Relaxed structures: I4/mmm MoSi2(001) on P212121 GeF2(011)

4 cells of MoSi2(001) on 1 of GeF2(011), with [110] along [100]; the film is strained by +4.4% and −2.5% in the plane and +0.2% along its normal. The learned potential PET-MAD placed the film on the substrate, for up to three pairs of terminations. DFT then relaxed up to 6 Å on each side of the interface, with the rest of the substrate held and the rest of the film rigid, and the same atoms of each slab alone.

The interface (40 F, 20 Ge, 12 Mo and 24 Si atoms), relaxed in r2SCAN+rVV10:
96
Lattice="4.4102 0 0 0 9.4416 0 0 0 48" pbc="T T F"
F 0.352 3.98 7.449
Ge 1.313 5.535 7.413
F 1.909 8.499 7.621
F 0.213 1.136 7.945
Ge 3.218 2.316 8.31
F 4.376 6.393 8.337
Ge 1.007 8.966 9.07
F 2.07 5.08 9.222
F 2.417 0.841 9.484
F 4.08 2.845 9.902
F 2.612 7.481 10.197
Ge 3.391 5.87 10.441
Ge 1.103 2.68 11.552
F 0.314 1.006 11.828
F 1.893 5.616 11.99
F 0.178 7.766 12.342
F 4.232 3.471 12.614
Ge 3.283 9.053 12.653
F 2.027 2.182 13.69
Ge 1.078 6.041 13.652
F 2.383 7.328 13.963
F 4.098 0.055 14.308
F 2.517 4.692 14.439
Ge 3.332 3.003 14.729
Ge 1.127 9.347 15.862
F 0.312 7.657 16.153
F 1.893 2.853 16.283
F 0.178 5.021 16.629
F 4.232 0.726 16.901
Ge 3.283 6.309 16.94
Ge 1.078 3.296 17.939
F 2.027 8.879 17.978
F 2.383 4.584 18.25
F 4.098 6.752 18.596
F 2.517 1.948 18.726
Ge 3.332 0.259 19.017
Ge 1.127 6.602 20.149
F 0.312 4.913 20.44
F 1.893 0.109 20.57
F 0.178 2.277 20.916
Ge 3.283 3.565 21.227
F 4.232 7.424 21.188
Ge 1.078 0.552 22.226
F 2.027 6.135 22.265
F 2.358 1.834 22.512
F 4.128 4.067 22.859
F 2.471 8.633 23.026
Ge 3.294 6.981 23.296
Ge 0.98 3.571 24.492
F 3.989 2.272 24.595
F 1.834 6.679 24.867
F 4.339 4.849 25.435
F 0.827 0.07 25.47
Ge 4.119 1.188 26.305
Ge 0.749 6.479 26.392
F 1.07 2.486 26.493
F 1.95 5.368 27.103
F 0.604 0.373 28.735
F 2.766 7.582 28.725
Ge 3.905 3.898 28.895
Si 2.775 7.549 30.335
Si 0.515 0.406 30.353
Si 2.609 2.69 30.391
Si 0.633 5.266 30.395
Mo 2.729 0.405 31.618
Mo 0.498 2.775 31.593
Mo 2.77 5.162 31.568
Mo 0.551 7.542 31.623
Si 0.522 0.441 32.901
Si 2.707 2.782 32.88
Si 0.562 5.159 32.88
Si 2.755 7.503 32.896
Si 2.733 0.432 34.197
Si 0.522 2.792 34.193
Si 2.744 5.152 34.191
Si 0.536 7.514 34.197
Mo 0.531 0.432 35.488
Mo 2.736 2.792 35.488
Mo 0.531 5.153 35.488
Mo 2.736 7.513 35.488
Si 2.736 0.432 36.762
Si 0.531 2.792 36.762
Si 2.736 5.153 36.762
Si 0.531 7.513 36.762
Si 0.531 0.433 38.061
Si 2.736 2.793 38.061
Si 0.531 5.153 38.061
Si 2.736 7.514 38.061
Mo 2.734 0.431 39.319
Mo 0.529 2.792 39.319
Mo 2.734 5.152 39.319
Mo 0.529 7.512 39.319
Si 0.531 0.432 40.553
Si 2.737 2.793 40.553
Si 0.531 5.153 40.553
Si 2.737 7.513 40.553

The strained slab of I4/mmm MoSi2(001) alone (12 Mo and 24 Si atoms), relaxed in r2SCAN+rVV10:
36
Lattice="4.4102 0 0 0 9.4416 0 0 0 24" pbc="T T F"
Si 0.5 0.447 6.939
Si 2.705 2.808 6.939
Si 0.5 5.168 6.939
Si 2.705 7.528 6.939
Mo 2.705 0.447 8.13
Mo 0.5 2.807 8.13
Mo 2.705 5.168 8.13
Mo 0.5 7.528 8.13
Si 0.5 0.447 9.415
Si 2.705 2.808 9.415
Si 0.5 5.168 9.415
Si 2.705 7.529 9.415
Si 2.706 0.447 10.705
Si 0.501 2.808 10.705
Si 2.706 5.168 10.705
Si 0.501 7.528 10.705
Mo 0.501 0.447 12.003
Mo 2.706 2.808 12.003
Mo 0.501 5.168 12.003
Mo 2.706 7.528 12.003
Si 2.706 0.447 13.277
Si 0.501 2.808 13.277
Si 2.706 5.168 13.277
Si 0.501 7.529 13.277
Si 0.501 0.448 14.576
Si 2.707 2.808 14.576
Si 0.501 5.169 14.576
Si 2.707 7.529 14.576
Mo 2.704 0.446 15.833
Mo 0.499 2.807 15.833
Mo 2.704 5.167 15.833
Mo 0.499 7.528 15.833
Si 0.501 0.448 17.067
Si 2.707 2.808 17.067
Si 0.501 5.168 17.067
Si 2.707 7.529 17.067
